Relaxed structures: Zn0.375Cd0.625Se/Zn0.5625Cd0.4375S0.625Se0.1875Te0.1875 on InP(001)

Each layer is strained to the substrate's lattice, and an alloy is one quasirandom cell.

Bulk Zn0.5625Cd0.4375S0.625Se0.1875Te0.1875, strained in its (001) plane (7 Cd, 10 S, 3 Se, 3 Te and 9 Zn atoms), relaxed in r2SCAN+rVV10:
32
Lattice="8.3226 0 0 0 8.3226 0 0 0 11.1711" pbc="T T T"
Cd 4.311 4.212 0.346
Zn 8.183 4.225 0.452
Cd 4.187 8.291 0.659
Zn 8.243 8.278 0.665
S 1.949 0.012 1.905
Te 2.016 4.117 1.88
Se 6.323 4.276 2.035
S 6.324 8.213 2.047
Zn 6.168 6.321 3.412
Cd 6.339 2.021 3.457
Cd 2.199 6.351 3.492
Cd 1.969 1.935 3.59
S 4.331 6.202 4.885
Se 4.197 2.118 4.996
Te 8.21 6.286 5.006
S 8.273 1.996 5.142
Zn 4.316 4.251 6.238
Zn 8.208 4.015 6.321
Zn 8.296 0.091 6.531
Cd 4.212 8.235 6.474
Te 2.104 4.249 7.673
S 6.37 0.019 7.849
Se 6.251 4.148 7.793
S 1.972 8.247 7.758
Zn 6.286 1.994 9.114
Zn 6.316 6.33 9.074
Zn 1.991 6.386 9.157
Cd 2 1.976 9.257
S 4.186 6.354 10.178
S 4.315 1.993 10.33
S 8.277 6.309 10.438
S 8.129 2.037 10.583

A superlattice of the two layers (27 Cd, 14 S, 29 Se, 5 Te and 21 Zn atoms), relaxed in r2SCAN:
96
Lattice="8.3226 0 0 0 8.3226 0 0 0 34.8044" pbc="T T T"
Cd 4.208 4.216 0.733
Zn 8.304 0.199 0.945
Cd 0.018 3.984 0.936
Cd 4.228 8.312 0.852
Se 2.014 0.147 2.305
Se 6.356 0.149 2.392
Se 2.17 4.052 2.42
Se 6.21 4.035 2.456
Zn 2.106 2.057 3.846
Cd 2.04 6.295 3.783
Cd 6.315 6.268 3.821
Zn 6.268 2.066 3.903
Se 4.174 1.97 5.192
Se 0.038 2.096 5.251
Se 4.168 6.358 5.308
Se 0.029 6.245 5.447
Zn 4.185 0.029 6.683
Zn 0.03 0.053 6.672
Zn 0.028 4.125 6.688
Cd 4.178 4.135 6.701
Se 2.102 0.016 8.002
Se 6.266 0.016 7.996
Se 1.978 4.17 8.139
Se 6.384 4.169 8.134
Cd 2.054 2.045 9.656
Cd 6.282 2.042 9.66
Cd 2.053 6.302 9.679
Cd 6.283 6.303 9.68
Se 4.163 2.092 11.185
Se 4.164 6.228 11.249
Se 0.009 1.958 11.283
Se 0.009 6.366 11.345
Cd 8.311 4.134 12.744
Zn 0.019 0.033 12.766
Cd 4.122 0.031 12.803
Cd 4.144 4.123 12.844
Se 6.362 0.106 14.189
Se 1.934 0.109 14.27
Se 2.025 4.043 14.398
Se 6.266 4.044 14.383
Zn 6.317 1.997 15.731
Cd 6.297 6.309 15.716
Zn 1.953 2.042 15.802
Cd 1.976 6.275 15.779
Se 4.161 1.953 16.935
Se 4.158 6.301 17.198
Se 8.253 2.005 17.271
Se 8.27 6.277 17.432
Cd 4.292 4.041 18.481
Zn 8.19 4.118 18.594
Cd 4.122 0.074 18.772
Zn 8.285 8.315 18.813
Te 2.01 4.061 20.033
S 1.942 0.041 20.086
Se 6.312 4.208 20.145
S 6.3 8.253 20.117
Zn 6.158 6.322 21.448
Cd 6.328 1.994 21.604
Cd 2.189 6.325 21.585
Cd 1.951 1.938 21.785
S 4.334 6.193 22.95
Se 4.196 2.102 23.132
Te 8.182 6.29 23.074
S 8.245 1.997 23.284
Zn 4.311 4.255 24.31
Zn 8.18 4.038 24.415
Zn 8.282 0.074 24.627
Cd 4.201 8.2 24.563
Te 2.094 4.257 25.732
S 1.963 8.244 25.838
S 6.355 0.015 25.934
Se 6.228 4.152 25.872
Zn 6.297 6.324 27.135
Zn 6.271 1.999 27.182
Zn 1.987 6.38 27.221
Cd 1.999 1.987 27.316
S 4.178 6.344 28.233
S 4.308 2.006 28.406
S 8.264 6.299 28.467
S 8.122 2.048 28.632
Cd 4.312 4.223 29.593
Zn 8.182 4.238 29.666
Zn 8.236 8.264 29.834
Cd 4.22 8.28 29.87
S 1.945 8.305 31.035
Te 2.002 4.153 31.098
S 6.354 8.19 31.248
Se 6.338 4.312 31.261
Cd 6.355 2.028 32.596
Cd 1.942 1.896 32.684
Zn 6.216 6.333 32.669
Cd 2.181 6.395 32.695
Se 4.171 2.055 34.05
S 4.321 6.306 34.065
S 8.29 1.951 34.248
Te 8.251 6.357 34.301
